Relaxed structures: Ca3Ni4Si4N3

The amount of Al in Ca3Ni4Si4N3 was varied, by putting it in place of one Si atom (site 1 of 2) in cells of 28 and 14 atoms. In each cell the atoms and the lattice relaxed.

Ca3Ni4Si4N3 (I4/mmm), relaxed in PBEsol:
{"group": "I4/mmm", "cell": {"a": 3.606, "c": 29.321}, "sites": [["Ca", "2a", 0, 0, 0], ["Ca", "4e", 0, 0, 0.2899], ["N", "2b", 0, 0, 0.5], ["N", "4e", 0, 0, 0.2095], ["Ni", "8g", 0, 0.5, 0.1043], ["Si", "4e", 0, 0, 0.1518], ["Si", "4e", 0, 0, 0.441]]}

Ca3Ni4Si4N3 (I4/mmm), relaxed in r2SCAN+rVV10:
{"group": "I4/mmm", "cell": {"a": 3.616, "c": 29.29}, "sites": [["Ca", "2a", 0, 0, 0], ["Ca", "4e", 0, 0, 0.2901], ["N", "2b", 0, 0, 0.5], ["N", "4e", 0, 0, 0.2089], ["Ni", "8g", 0, 0.5, 0.104], ["Si", "4e", 0, 0, 0.1514], ["Si", "4e", 0, 0, 0.4411]]}

Ca3Ni4Si4N3 (I4/mmm), relaxed in HSE03:
{"group": "I4/mmm", "cell": {"a": 3.621, "c": 29.385}, "sites": [["Ca", "2a", 0, 0, 0], ["Ca", "4e", 0, 0, 0.2899], ["N", "2b", 0, 0, 0.5], ["N", "4e", 0, 0, 0.2085], ["Ni", "8g", 0, 0.5, 0.1039], ["Si", "4e", 0, 0, 0.1513], ["Si", "4e", 0, 0, 0.4413]]}

Ca3Ni4Si4N3 (I4/mmm), relaxed in HSE06:
{"group": "I4/mmm", "cell": {"a": 3.617, "c": 29.389}, "sites": [["Ca", "2a", 0, 0, 0], ["Ca", "4e", 0, 0, 0.2899], ["N", "2b", 0, 0, 0.5], ["N", "4e", 0, 0, 0.2084], ["Ni", "8g", 0, 0.5, 0.1039], ["Si", "4e", 0, 0, 0.1513], ["Si", "4e", 0, 0, 0.4413]]}

Al substituting for Si (site 1 of 2) in Ca3Ni4Si4N3 (I4/mmm), 12.5% Al, relaxed in r2SCAN:
28
Lattice="3.6219 3.6219 0 3.6218 -3.6218 0 -1.811 -1.811 -14.8595" pbc="T T T"
Ca 1.811 1.811 -14.845
Si 0 0 -13.147
Si 3.622 0 -13.147
Ni 1.811 -3.586 -11.85
Ni 0.036 -1.811 -11.85
Ni 3.586 -1.811 -11.85
Ni 1.811 -0.036 -11.85
Si 1.811 -1.811 -10.372
Al 1.811 1.811 -10.341
N 1.811 -1.811 -8.679
Ca 0 0 -8.554
Ca 3.622 0 -8.552
N 1.811 1.811 -8.557
Ca 1.811 -1.811 -6.236
N 0 0 -6.158
N 3.622 0 -6.15
Ca 1.811 1.811 -6.22
Si 0 0 -4.477
Si 3.622 0 -4.469
Ni 3.622 -1.814 -3.074
Ni 1.808 0 -3.074
Ni 5.436 0 -3.074
Ni 3.622 1.814 -3.074
Si 1.811 -1.811 -1.746
Si 1.811 1.811 -1.746
N 1.811 -1.811 -0.018
Ca 3.622 0 -0.041
N 1.811 1.811 -0.018

Al substituting for Si (site 1 of 2) in Ca3Ni4Si4N3 (I4/mmm), 12.5% Al, relaxed in PBEsol:
28
Lattice="3.5972 3.5972 0 3.5972 -3.5972 0 -1.7986 -1.7986 -14.8676" pbc="T T T"
Ca 1.799 1.799 -14.854
Si 0 0 -13.153
Si 3.597 0 -13.153
Ni 1.799 -3.565 -11.847
Ni 0.032 -1.799 -11.847
Ni 3.565 -1.799 -11.847
Ni 1.799 -0.032 -11.847
Si 1.799 -1.799 -10.365
Al 1.799 1.799 -10.328
N 1.799 -1.799 -8.666
Ca 0 0 -8.55
Ca 3.597 0 -8.549
N 1.799 1.799 -8.539
Ca 1.799 -1.799 -6.246
N 0 0 -6.18
N 3.597 0 -6.174
Ca 1.799 1.799 -6.224
Si 0 0 -4.493
Si 3.597 0 -4.487
Ni 3.597 -1.8 -3.087
Ni 1.797 0 -3.087
Ni 5.398 0 -3.087
Ni 3.597 1.8 -3.087
Si 1.799 -1.799 -1.751
Si 1.799 1.799 -1.752
N 1.799 -1.799 -0.019
Ca 3.597 0 -0.04
N 1.799 1.799 -0.02

Al substituting for Si (site 1 of 2) in Ca3Ni4Si4N3 (I4/mmm), 12.5% Al, relaxed in r2SCAN+rVV10:
28
Lattice="3.6081 3.6081 0 3.608 -3.608 0 -1.804 -1.804 -14.8475" pbc="T T T"
Ca 1.804 1.804 -14.834
Si 0 0 -13.137
Si 3.608 0 -13.137
Ni 1.804 -3.573 -11.838
Ni 0.035 -1.804 -11.838
Ni 3.573 -1.804 -11.838
Ni 1.804 -0.035 -11.838
Si 1.804 -1.804 -10.359
Al 1.804 1.804 -10.329
N 1.804 -1.804 -8.667
Ca 0 0 -8.546
Ca 3.608 0 -8.544
N 1.804 1.804 -8.546
Ca 1.804 -1.804 -6.232
N 0 0 -6.158
N 3.608 0 -6.151
Ca 1.804 1.804 -6.214
Si 0 0 -4.478
Si 3.608 0 -4.471
Ni 3.608 -1.806 -3.074
Ni 1.802 0 -3.074
Ni 5.414 0 -3.074
Ni 3.608 1.806 -3.074
Si 1.804 -1.804 -1.745
Si 1.804 1.804 -1.745
N 1.804 -1.804 -0.018
Ca 3.608 0 -0.04
N 1.804 1.804 -0.018

Al substituting for Si (site 1 of 2) in Ca3Ni4Si4N3 (I4/mmm), 12.5% Al, relaxed in HSE03:
28
Lattice="3.6191 3.6191 0 3.6191 -3.6191 0 -1.8095 -1.8095 -14.8626" pbc="T T T"
Ca 1.81 1.81 -14.836
Si 0 0 -13.149
Si 3.619 0 -13.149
Ni 1.81 -3.581 -11.857
Ni 0.038 -1.81 -11.857
Ni 3.581 -1.81 -11.857
Ni 1.81 -0.038 -11.857
Si 1.81 -1.81 -10.376
Al 1.81 1.81 -10.352
N 1.81 -1.81 -8.689
Ca 0 0 -8.557
Ca 3.619 0 -8.556
N 1.81 1.81 -8.57
Ca 1.81 -1.81 -6.247
Ca 1.81 1.81 -6.233
N 0 0 -6.148
N 3.619 0 -6.143
Si 0 0 -4.474
Si 3.619 0 -4.47
Ni 3.619 -1.811 -3.072
Ni 1.808 0 -3.072
Ni 5.43 0 -3.072
Ni 3.619 1.811 -3.072
Si 1.81 -1.81 -1.739
Si 1.81 1.81 -1.74
N 1.81 -1.81 -0.015
Ca 3.619 0 -0.037
N 1.81 1.81 -0.015

Al substituting for Si (site 1 of 2) in Ca3Ni4Si4N3 (I4/mmm), 12.5% Al, relaxed in HSE06:
28
Lattice="3.6153 3.6153 0 3.6153 -3.6153 0 -1.8077 -1.8077 -14.8636" pbc="T T T"
Ca 1.808 1.808 -14.834
Si 0 0 -13.15
Si 3.615 0 -13.15
Ni 1.808 -3.577 -11.859
Ni 0.038 -1.808 -11.859
Ni 3.577 -1.808 -11.859
Ni 1.808 -0.038 -11.859
Si 1.808 -1.808 -10.378
Al 1.808 1.808 -10.353
N 1.808 -1.808 -8.691
Ca 0 0 -8.558
Ca 3.615 0 -8.558
N 1.808 1.808 -8.573
Ca 1.808 -1.808 -6.249
Ca 1.808 1.808 -6.236
N 0 0 -6.147
N 3.615 0 -6.142
Si 0 0 -4.474
Si 3.615 0 -4.47
Ni 3.615 -1.809 -3.071
Ni 1.806 0 -3.071
Ni 5.425 0 -3.071
Ni 3.616 1.809 -3.071
Si 1.808 -1.808 -1.738
Si 1.808 1.808 -1.739
N 1.808 -1.808 -0.014
Ca 3.615 0 -0.037
N 1.808 1.808 -0.015

Al substituting for Si (site 1 of 2) in Ca3Ni4Si4N3 (I4/mmm), 25% Al, relaxed in r2SCAN:
14
Lattice="0 -3.6226 0 -3.6226 0 0 1.8113 -1.8113 -15.0223" pbc="T T T"
Si 0 -3.623 -13.33
Ni -1.811 -3.623 -12.066
Ni 0 -1.811 -12.066
Al -1.811 -1.811 -10.459
N -1.811 -1.811 -8.665
Ca 0 -3.623 -8.574
Ca -1.811 -1.811 -6.281
N 0 -3.623 -6.168
Si 0 -3.623 -4.491
Ni -1.811 -3.623 -3.09
Ni 0 -1.811 -3.09
Si -1.811 -1.811 -1.765
Ca 0 -3.623 -0.058
N -1.811 -1.811 -0.033

Al substituting for Si (site 1 of 2) in Ca3Ni4Si4N3 (I4/mmm), 25% Al, relaxed in PBEsol:
14
Lattice="0 -3.5974 0 -3.5974 0 0 1.7987 -1.7987 -15.0376" pbc="T T T"
Si 0 -3.597 -13.341
Ni -1.799 -3.597 -12.067
Ni 0 -1.799 -12.067
Al -1.799 -1.799 -10.456
N -1.799 -1.799 -8.654
Ca 0 -3.597 -8.578
Ca -1.799 -1.799 -6.295
N 0 -3.597 -6.194
Si 0 -3.597 -4.511
Ni -1.799 -3.597 -3.104
Ni 0 -1.799 -3.104
Si -1.799 -1.799 -1.768
Ca 0 -3.597 -0.053
N -1.799 -1.799 -0.034

Al substituting for Si (site 1 of 2) in Ca3Ni4Si4N3 (I4/mmm), 25% Al, relaxed in r2SCAN+rVV10:
14
Lattice="0 -3.609 0 -3.609 0 0 1.8045 -1.8045 -15.0126" pbc="T T T"
Si 0 -3.609 -13.321
Ni -1.804 -3.609 -12.055
Ni 0 -1.804 -12.055
Al -1.804 -1.804 -10.449
N -1.804 -1.804 -8.656
Ca 0 -3.609 -8.568
Ca -1.804 -1.804 -6.277
N 0 -3.609 -6.169
Si 0 -3.609 -4.492
Ni -1.804 -3.609 -3.09
Ni 0 -1.804 -3.09
Si -1.804 -1.804 -1.764
Ca 0 -3.609 -0.056
N -1.804 -1.804 -0.034

Al substituting for Si (site 1 of 2) in Ca3Ni4Si4N3 (I4/mmm), 25% Al, relaxed in HSE03:
14
Lattice="0 -3.6264 0 -3.6264 0 0 1.8132 -1.8132 -14.9922" pbc="T T T"
Si 0 -3.626 -13.299
Ni -1.813 -3.626 -12.048
Ni 0 -1.813 -12.048
Al -1.813 -1.813 -10.445
N -1.813 -1.813 -8.658
Ca 0 -3.626 -8.557
Ca -1.813 -1.813 -6.271
N 0 -3.626 -6.145
Si 0 -3.626 -4.474
Ni -1.813 -3.626 -3.078
Ni 0 -1.813 -3.078
Si -1.813 -1.813 -1.757
Ca 0 -3.626 -0.069
N -1.813 -1.813 -0.027

Al substituting for Si (site 1 of 2) in Ca3Ni4Si4N3 (I4/mmm), 25% Al, relaxed in HSE06:
14
Lattice="0 -3.6237 0 -3.6237 0 0 1.8118 -1.8118 -14.987" pbc="T T T"
Si 0 -3.624 -13.295
Ni -1.812 -3.624 -12.045
Ni 0 -1.812 -12.045
Al -1.812 -1.812 -10.442
N -1.812 -1.812 -8.656
Ca 0 -3.624 -8.552
Ca -1.812 -1.812 -6.267
N 0 -3.624 -6.141
Si 0 -3.624 -4.471
Ni -1.812 -3.624 -3.075
Ni 0 -1.812 -3.075
Si -1.812 -1.812 -1.757
Ca 0 -3.624 -0.075
N -1.812 -1.812 -0.026
